Relaxed surfaces of BaV3O8 (P21/m)

Miller indices refer to the conventional cell with roughly a = 7.4 Å, b = 5.5 Å, c = 8.2 Å, beta = 107.1°. A slab's termination, or an adsorbate's site, needn't be the most stable one. Unless it was free, the lattice is the bulk crystal's, which may come from another functional.

A (10-1) slab with OH added as an adsorbate (Ba8HO65V24, net moment 1 μB), relaxed in r2SCAN+U with the first 26 atoms held:
98
Lattice="5.5423 0 0 0 18.6256 0 0 0 30.2991" pbc="T T F"
O 4.213 1.026 5.967
O 4.094 10.337 5.966
V 4.194 1.43 7.489
V 4.115 10.742 7.489
O 4.148 3.213 7.883
O 4.161 12.525 7.881
O 0.015 0.513 8.4
O 2.848 0.46 8.378
O 2.751 9.826 8.4
O 5.46 9.772 8.378
V 1.443 0.714 9.355
V 4.165 4.158 9.373
V 1.323 10.026 9.355
V 4.144 13.471 9.371
O 5.443 5.205 9.512
O 2.866 14.518 9.51
O 2.842 5.136 9.596
O 5.466 14.449 9.593
Ba 4.096 7.571 9.816
Ba 4.212 16.883 9.815
O 1.486 2.155 10.096
O 1.28 11.468 10.095
O 1.349 8.61 10.504
O 1.418 17.922 10.503
O 4.28 3.021 10.729
O 4.029 12.335 10.727
O 4.194 0.318 11.439
O 4.115 9.632 11.445
Ba 1.34 4.33 11.789
Ba 1.422 13.624 11.788
V 4.179 1.834 12.053
V 4.121 11.148 12.065
O 2.696 6.943 12.244
O 5.492 6.955 12.212
V 1.33 7.986 12.182
O 2.82 16.267 12.222
V 1.437 17.293 12.183
O 0.075 16.246 12.253
O 4.092 4.743 12.805
O 4.205 14.053 12.831
O 0.007 2.096 13.044
O 2.752 2.1 12.954
O 2.737 11.409 13.032
O 5.536 11.408 12.986
O 1.333 9.078 13.395
O 1.431 18.39 13.395
V 4.115 6.246 13.456
V 4.196 15.553 13.472
V 1.426 1.684 14.321
V 1.343 10.981 14.346
O 4.123 8.127 14.446
O 4.216 17.483 14.401
O 5.535 5.789 14.716
O 2.779 5.82 14.807
O 5.529 15.145 14.841
O 2.786 15.164 14.763
O 1.444 3.182 14.976
O 1.331 12.478 15.002
O 2.851 0.996 15.535
O 0.051 0.989 15.583
O 2.751 10.276 15.567
O 5.481 10.269 15.59
V 4.216 18.575 15.613
V 1.353 6.109 15.7
V 4.11 9.217 15.671
V 1.41 15.432 15.74
Ba 4.212 3.6 15.915
Ba 4.127 12.912 16.013
O 1.301 7.64 16.247
O 1.412 16.958 16.342
O 1.285 4.947 17.072
O 1.518 14.268 17.08
O 4.025 8.586 17.335
O 4.19 17.959 17.294
O 4.093 5.864 17.497
O 4.268 15.105 17.712
Ba 1.383 9.706 17.94
Ba 1.453 0.365 17.969
O 2.747 2.818 18.156
O 0.099 12.148 18.205
O 0.134 2.789 18.344
O 2.704 12.103 18.294
V 1.437 3.81 18.4
V 1.413 13.13 18.437
V 4.224 16.546 18.449
V 4.073 7.106 18.53
O 0.058 7.832 19.23
O 2.52 7.316 19.251
O 0.09 16.818 19.422
O 2.796 16.759 19.404
O 1.553 4.798 19.878
O 1.385 14.077 19.931
H 4.487 4.939 20
O 4.686 5.882 20.039
V 1.017 6.514 20.119
V 1.432 15.854 20.316
O 1.215 6.895 21.624
O 1.451 16.266 21.838

A (10-1) slab with O added as an adsorbate (Ba8O65V24, net moment 0.2 μB), relaxed in r2SCAN+U with the first 26 atoms held:
97
Lattice="5.5423 0 0 0 18.6256 0 0 0 30.2991" pbc="T T F"
O 4.213 1.026 5.967
O 4.094 10.337 5.966
V 4.194 1.43 7.489
V 4.115 10.742 7.489
O 4.148 3.213 7.883
O 4.161 12.525 7.881
O 0.015 0.513 8.4
O 2.848 0.46 8.378
O 2.751 9.826 8.4
O 5.46 9.772 8.378
V 1.443 0.714 9.355
V 4.165 4.158 9.373
V 1.323 10.026 9.355
V 4.144 13.471 9.371
O 5.443 5.205 9.512
O 2.866 14.518 9.51
O 2.842 5.136 9.596
O 5.466 14.449 9.593
Ba 4.096 7.571 9.816
Ba 4.212 16.883 9.815
O 1.486 2.155 10.096
O 1.28 11.468 10.095
O 1.349 8.61 10.504
O 1.418 17.922 10.503
O 4.28 3.021 10.729
O 4.029 12.335 10.727
O 4.201 0.328 11.443
O 4.123 9.62 11.424
Ba 1.412 13.585 11.812
Ba 1.34 4.39 11.852
V 4.183 1.846 12.061
V 4.113 11.133 12.058
O 5.494 6.973 12.218
V 1.324 8.002 12.197
O 0.07 16.222 12.242
O 2.819 16.251 12.218
V 1.434 17.272 12.177
O 2.681 6.96 12.266
O 4.095 4.783 12.743
O 4.186 14.032 12.877
O 2.749 2.093 12.961
O 2.724 11.395 13.004
O 5.505 11.413 12.995
O 0.013 2.096 13.057
O 1.317 9.112 13.393
O 1.426 18.355 13.4
V 4.116 6.257 13.488
V 4.194 15.55 13.472
V 1.43 1.667 14.318
V 1.339 10.98 14.365
O 4.23 17.489 14.372
O 4.123 8.049 14.46
O 0.021 5.708 14.685
O 2.769 5.701 14.787
O 2.791 15.216 14.788
O 5.531 15.173 14.849
O 1.345 12.531 14.935
O 1.456 3.119 15.044
O 2.855 0.933 15.532
O 2.746 10.317 15.541
O 0.051 0.942 15.591
O 5.501 10.302 15.589
V 4.222 18.544 15.609
V 1.363 6.049 15.696
V 4.112 9.215 15.663
V 1.408 15.428 15.756
Ba 4.13 12.772 15.864
Ba 4.255 3.668 16.033
O 1.319 7.605 16.14
O 1.393 16.926 16.434
O 1.175 4.928 17.103
O 1.524 14.248 17.094
O 4.009 8.657 17.237
O 4.188 17.887 17.329
O 3.94 5.864 17.452
O 4.283 15.078 17.692
Ba 1.465 0.482 17.949
Ba 1.425 9.521 17.905
O 2.74 2.79 18.103
O 0.099 12.125 18.179
O 2.708 12.065 18.275
O 0.168 2.727 18.4
V 1.445 3.799 18.432
V 1.418 13.068 18.396
V 4.233 16.496 18.428
V 4.076 6.725 18.841
O 0.02 7.707 19.145
O 2.505 7.269 19.413
O 2.823 16.643 19.462
O 0.089 16.712 19.468
O 1.651 4.729 19.896
O 1.387 14.075 19.943
O 4.755 5.616 19.959
V 0.947 6.421 20.15
V 1.438 15.78 20.243
O 0.994 6.828 21.662
O 1.451 16.055 21.79

A (10-1) slab with O added as an adsorbate (Ba8O65V24), relaxed in r2SCAN+U with the first 26 atoms held:
97
Lattice="5.5423 0 0 0 18.6256 0 0 0 30.2991" pbc="T T F"
O 4.213 1.026 5.967
O 4.094 10.337 5.966
V 4.194 1.43 7.489
V 4.115 10.742 7.489
O 4.148 3.213 7.883
O 4.161 12.525 7.881
O 0.015 0.513 8.4
O 2.848 0.46 8.378
O 2.751 9.826 8.4
O 5.46 9.772 8.378
V 1.443 0.714 9.355
V 4.165 4.158 9.373
V 1.323 10.026 9.355
V 4.144 13.471 9.371
O 5.443 5.205 9.512
O 2.866 14.518 9.51
O 2.842 5.136 9.596
O 5.466 14.449 9.593
Ba 4.096 7.571 9.816
Ba 4.212 16.883 9.815
O 1.486 2.155 10.096
O 1.28 11.468 10.095
O 1.349 8.61 10.504
O 1.418 17.922 10.503
O 4.28 3.021 10.729
O 4.029 12.335 10.727
O 4.199 0.312 11.432
O 4.111 9.62 11.428
Ba 1.347 4.32 11.788
Ba 1.422 13.632 11.792
V 4.133 11.137 12.046
V 4.189 1.828 12.05
O 5.491 6.955 12.22
V 1.334 7.978 12.182
O 2.82 16.266 12.225
V 1.436 17.292 12.186
O 2.695 6.928 12.251
O 0.075 16.239 12.271
O 2.763 2.097 12.949
O 4.114 4.741 12.853
O 0.028 11.4 12.925
O 4.195 14.057 12.888
O 0.022 2.091 13.027
O 2.776 11.4 13.049
O 1.343 9.076 13.39
O 1.438 18.39 13.394
V 4.12 6.251 13.476
V 4.185 15.577 13.5
V 1.436 1.703 14.321
V 1.339 11 14.32
O 4.079 8.176 14.409
O 4.213 17.5 14.393
O 2.791 5.841 14.848
O 5.536 5.873 14.767
O 2.752 15.189 14.789
O 1.312 12.523 14.92
O 5.495 15.163 14.897
O 1.443 3.208 14.951
O 2.857 1.015 15.538
O 5.455 10.303 15.5
O 0.063 1.001 15.57
V 4.09 9.277 15.617
O 2.71 10.315 15.591
V 4.226 18.597 15.606
V 1.369 6.12 15.749
V 1.385 15.404 15.805
Ba 4.021 12.976 15.883
Ba 4.217 3.632 16
O 1.371 7.633 16.373
O 1.396 16.919 16.428
O 1.251 4.929 17.072
O 1.523 14.207 17.116
O 4.13 8.655 17.306
O 4.213 17.97 17.276
O 4.051 5.793 17.689
O 4.264 15.117 17.748
O 0.115 12.043 17.818
Ba 1.483 0.391 17.975
Ba 1.353 9.648 18.033
O 2.72 2.826 18.187
O 0.118 2.735 18.29
O 2.805 12.152 18.339
V 1.389 3.791 18.425
V 4.112 7.227 18.442
V 1.496 13.093 18.549
V 4.271 16.576 18.451
O 0.249 11.902 19.253
O 0.007 7.415 19.388
O 2.717 7.475 19.436
O 0.154 16.845 19.405
O 2.871 16.867 19.435
O 1.412 4.726 19.92
O 1.599 14.187 19.919
V 1.363 6.507 20.316
V 1.515 15.958 20.329
O 1.329 6.914 21.838
O 1.484 16.376 21.849

A (10-1) slab with O2H added as an adsorbate (Ba8HO66V24, net moment 1 μB), relaxed in r2SCAN+U with the first 26 atoms held:
99
Lattice="5.5423 0 0 0 18.6256 0 0 0 30.2991" pbc="T T F"
O 4.213 1.026 5.967
O 4.094 10.337 5.966
V 4.194 1.43 7.489
V 4.115 10.742 7.489
O 4.148 3.213 7.883
O 4.161 12.525 7.881
O 0.015 0.513 8.4
O 2.848 0.46 8.378
O 2.751 9.826 8.4
O 5.46 9.772 8.378
V 1.443 0.714 9.355
V 4.165 4.158 9.373
V 1.323 10.026 9.355
V 4.144 13.471 9.371
O 5.443 5.205 9.512
O 2.866 14.518 9.51
O 2.842 5.136 9.596
O 5.466 14.449 9.593
Ba 4.096 7.571 9.816
Ba 4.212 16.883 9.815
O 1.486 2.155 10.096
O 1.28 11.468 10.095
O 1.349 8.61 10.504
O 1.418 17.922 10.503
O 4.28 3.021 10.729
O 4.029 12.335 10.727
O 4.198 0.315 11.441
O 4.113 9.627 11.435
Ba 1.346 4.318 11.791
Ba 1.423 13.631 11.786
V 4.188 1.832 12.059
V 4.128 11.143 12.052
O 5.492 6.956 12.226
V 1.331 7.983 12.186
O 0.07 16.251 12.248
O 2.816 16.266 12.211
V 1.435 17.295 12.18
O 2.694 6.934 12.259
O 4.109 4.745 12.845
O 4.21 14.055 12.814
O 0.014 11.407 12.948
O 0.023 2.091 13.037
O 2.765 2.096 12.966
O 2.757 11.404 13.039
O 1.336 9.077 13.4
O 1.437 18.389 13.393
V 4.118 6.249 13.482
V 4.188 15.555 13.457
V 1.432 1.679 14.333
V 1.339 11.007 14.325
O 4.095 8.182 14.411
O 4.202 17.475 14.414
O 2.768 15.134 14.731
O 5.531 5.86 14.772
O 5.509 15.15 14.828
O 2.786 5.838 14.853
O 1.443 3.177 14.979
O 1.321 12.512 14.958
O 5.46 10.321 15.546
O 0.048 0.967 15.577
O 2.857 0.982 15.558
V 4.094 9.278 15.622
O 2.713 10.313 15.591
V 4.217 18.559 15.634
V 1.399 15.43 15.712
V 1.363 6.113 15.756
Ba 4.209 3.615 16.02
Ba 4.081 12.952 16.004
O 1.434 16.959 16.279
O 1.36 7.629 16.377
O 1.463 14.242 17.049
O 1.247 4.918 17.075
O 4.12 8.658 17.303
O 4.213 17.92 17.319
O 4.041 5.796 17.701
O 4.171 15.134 17.694
Ba 1.476 0.335 17.992
Ba 1.313 9.696 17.982
O 2.712 2.816 18.205
O 0.021 12.136 18.176
O 0.109 2.724 18.293
O 2.61 12.11 18.338
V 1.38 3.778 18.43
V 4.086 7.234 18.446
V 1.318 13.141 18.417
V 4.278 16.532 18.503
O 0.276 16.724 19.203
O 5.514 7.432 19.403
O 2.68 7.49 19.423
O 2.846 16.934 19.467
O 1.391 4.733 19.918
O 1.197 14.162 19.869
V 1.337 6.514 20.307
V 1.66 15.806 20.431
O 4.1 14.795 20.549
H 4.883 14.898 21.122
O 3.095 15.282 21.414
O 0.83 16.234 21.707
O 1.318 6.916 21.831

A (10-1) slab with O2H added as an adsorbate (Ba8HO66V24, net moment 1 μB), relaxed in r2SCAN+U with the first 26 atoms held:
99
Lattice="5.5423 0 0 0 18.6256 0 0 0 30.2991" pbc="T T F"
O 4.213 1.026 5.967
O 4.094 10.337 5.966
V 4.194 1.43 7.489
V 4.115 10.742 7.489
O 4.148 3.213 7.883
O 4.161 12.525 7.881
O 0.015 0.513 8.4
O 2.848 0.46 8.378
O 2.751 9.826 8.4
O 5.46 9.772 8.378
V 1.443 0.714 9.355
V 4.165 4.158 9.373
V 1.323 10.026 9.355
V 4.144 13.471 9.371
O 5.443 5.205 9.512
O 2.866 14.518 9.51
O 2.842 5.136 9.596
O 5.466 14.449 9.593
Ba 4.096 7.571 9.816
Ba 4.212 16.883 9.815
O 1.486 2.155 10.096
O 1.28 11.468 10.095
O 1.349 8.61 10.504
O 1.418 17.922 10.503
O 4.28 3.021 10.729
O 4.029 12.335 10.727
O 4.2 0.313 11.439
O 4.102 9.63 11.44
Ba 1.348 4.314 11.79
Ba 1.422 13.639 11.789
V 4.192 1.83 12.057
V 4.122 11.147 12.055
O 5.488 6.957 12.224
V 1.329 7.98 12.184
O 0.076 16.251 12.25
O 2.825 16.271 12.213
V 1.441 17.297 12.182
O 2.69 6.929 12.257
O 4.11 4.741 12.84
O 4.211 14.054 12.81
O 0.012 11.409 12.947
O 0.03 2.09 13.03
O 2.773 2.094 12.965
O 2.758 11.414 13.052
O 1.334 9.077 13.396
O 1.441 18.391 13.393
V 4.114 6.243 13.48
V 4.198 15.554 13.46
V 1.436 1.68 14.33
V 1.328 10.998 14.325
O 4.079 8.171 14.407
O 4.21 17.455 14.443
O 2.768 15.124 14.72
O 2.783 5.828 14.85
O 5.528 5.859 14.771
O 5.538 15.118 14.808
O 1.446 3.182 14.972
O 1.306 12.497 14.975
O 5.443 10.305 15.533
O 0.051 0.973 15.568
O 2.857 0.981 15.557
V 4.078 9.265 15.62
O 2.699 10.302 15.595
V 4.223 18.564 15.644
V 1.41 15.411 15.719
V 1.361 6.105 15.753
Ba 4.048 12.926 15.936
Ba 4.206 3.607 16.022
O 1.441 16.945 16.269
O 1.364 7.622 16.373
O 1.236 4.914 17.074
O 1.567 14.241 17.081
O 4.115 8.646 17.302
O 4.244 17.971 17.343
O 4.3 15.216 17.417
O 4.025 5.786 17.704
Ba 1.461 0.328 17.987
Ba 1.284 9.685 17.979
O 5.529 12.156 18.096
O 2.7 2.81 18.203
O 0.098 2.724 18.297
V 1.371 3.775 18.43
V 4.071 7.225 18.448
O 2.557 12.067 18.434
V 1.29 13.129 18.423
V 4.279 16.484 18.425
O 0.221 16.671 19.233
O 2.777 16.884 19.317
O 5.498 7.423 19.406
O 2.664 7.487 19.422
O 1.384 4.731 19.919
O 1.003 14.127 19.888
O 3.925 14.659 19.89
H 4.8 14.34 20.221
V 1.324 6.51 20.309
V 1.675 15.779 20.359
O 3.226 15.084 21.054
O 1.124 16.32 21.722
O 1.306 6.911 21.833
